Relaxed surfaces of ScO2Zn2N (P-3m1)

Miller indices refer to the conventional cell with roughly a = 3.2 Å, c = 7.9 Å. A slab's termination, or an adsorbate's site, needn't be the most stable one. Unless it was free, the lattice is the bulk crystal's, which may come from another functional.

A (10-10) slab (5 N, 10 O, 5 Sc and 10 Zn atoms), relaxed in r2SCAN+rVV10:
30
Lattice="3.1849 0 0 0 7.8592 0 0 0 27.7714" pbc="T T F"
O 0 6.835 7.456
Zn 0 4.935 7.623
N 1.592 4.009 8.329
Sc 1.592 7.689 8.357
O 0 1.011 9.212
Zn 0 2.931 9.174
Zn 1.592 4.87 10.197
O 1.592 6.831 10.205
Sc 0 0.045 11.106
N 0 3.9 11.095
O 1.592 1.038 12.043
Zn 1.592 2.971 12.034
O 0 6.836 12.946
Zn 0 4.896 12.95
Sc 1.592 0 13.886
N 1.592 3.93 13.886
O 0 1.024 14.826
Zn 0 2.964 14.821
Zn 1.592 4.888 15.737
O 1.592 6.821 15.729
N 0 3.96 16.676
Sc 0 7.814 16.666
O 1.592 1.028 17.566
Zn 1.592 2.989 17.575
Zn 0 4.929 18.598
O 0 6.849 18.559
Sc 1.592 0.17 19.414
N 1.592 3.85 19.442
Zn 0 2.924 20.149
O 0 1.024 20.316

A (01-11) slab (10 N, 20 O, 10 Sc and 20 Zn atoms), relaxed in r2SCAN+rVV10:
60
Lattice="6.3697 0 0 -1.5924 8.3291 0 0 0 27.9127" pbc="T T F"
N -0.001 3.635 7.352
Zn 0 5.435 7.663
O -0.005 7.226 8.026
O 3.19 7.114 8.266
Zn 1.318 3.219 8.683
Zn 5.047 3.23 8.684
Sc 4.772 8.292 8.746
Sc 1.594 8.274 8.774
Zn 3.187 5.42 9.1
O 1.612 1.325 9.218
O 4.755 1.325 9.185
N 1.717 4.545 10.094
N 4.655 4.549 10.103
O 1.587 7.972 10.777
O 4.781 7.981 10.76
Zn 0.002 4.117 11.03
Sc 1.587 0.971 11.314
Sc 4.781 0.97 11.316
Zn 3.183 3.95 11.329
Zn 1.594 6.137 11.455
Zn 4.775 6.147 11.457
O -0.004 2.247 11.817
O 3.187 2.138 11.937
N 0.004 5.534 12.625
N 3.179 5.581 12.664
O 1.555 0.549 13.406
O 4.814 0.554 13.4
Zn 1.597 4.927 13.848
Zn 4.772 4.912 13.825
Sc 0.001 1.904 13.91
Sc 3.184 1.75 14.003
Zn -0.005 7.055 14.064
Zn 3.19 7.071 14.088
O 1.63 3.104 14.507
O 4.74 3.1 14.512
N 4.783 6.401 15.248
N 1.589 6.449 15.288
O -0.002 1.516 15.976
O 3.189 1.406 16.095
Zn -0.002 5.846 16.457
Zn 3.187 5.836 16.456
Sc 1.598 2.682 16.599
Sc 4.774 2.684 16.597
Zn 4.779 8.032 16.583
Zn 1.59 7.866 16.883
O 0.006 4.011 17.136
O 3.181 4.002 17.153
N -0.124 7.438 17.819
N 3.307 7.434 17.81
O 1.573 2.328 18.694
O 4.8 2.328 18.728
Zn 4.775 6.562 18.812
Sc -0.002 3.709 19.138
Zn 1.866 0.435 19.23
Zn 4.508 0.424 19.229
Sc 3.191 3.691 19.167
O 4.772 4.869 19.646
O 1.597 4.757 19.887
Zn 1.593 6.547 20.25
N 3.186 0.019 20.561

A (10-10) slab (7 N, 14 O, 7 Sc and 14 Zn atoms), relaxed in r2SCAN+rVV10 with the first 14 atoms held:
42
Lattice="3.1849 0 0 0 7.8592 0 0 0 33.2878" pbc="T T F"
Sc 1.592 0 13.886
N 1.592 3.93 13.886
O 0 1.025 14.805
Zn 0 2.963 14.805
Zn 1.592 4.897 15.724
O 1.592 6.835 15.724
Sc 0 0 16.644
N 0 3.93 16.644
O 1.592 1.025 17.563
Zn 1.592 2.963 17.563
Zn 0 4.897 18.483
O 0 6.835 18.483
Sc 1.592 0 19.402
N 1.592 3.93 19.402
O 0 6.838 7.453
Zn 0 4.937 7.618
N 1.592 4.01 8.325
Sc 1.592 7.691 8.355
O 0 1.012 9.21
Zn 0 2.931 9.168
Zn 1.592 4.872 10.192
O 1.592 6.832 10.203
Sc 0 0.046 11.104
N 0 3.901 11.091
O 1.592 1.04 12.039
Zn 1.592 2.972 12.028
Zn 0 4.896 12.942
O 0 6.834 12.942
O 0 1.025 20.346
Zn 0 2.963 20.345
O 1.592 6.819 21.249
Zn 1.592 4.887 21.259
N 0 3.958 22.197
Sc 0 7.814 22.184
O 1.592 1.027 23.085
Zn 1.592 2.988 23.096
Zn 0 4.928 24.12
O 0 6.848 24.077
Sc 1.592 0.168 24.933
N 1.592 3.849 24.963
Zn 0 2.922 25.67
O 0 1.022 25.835
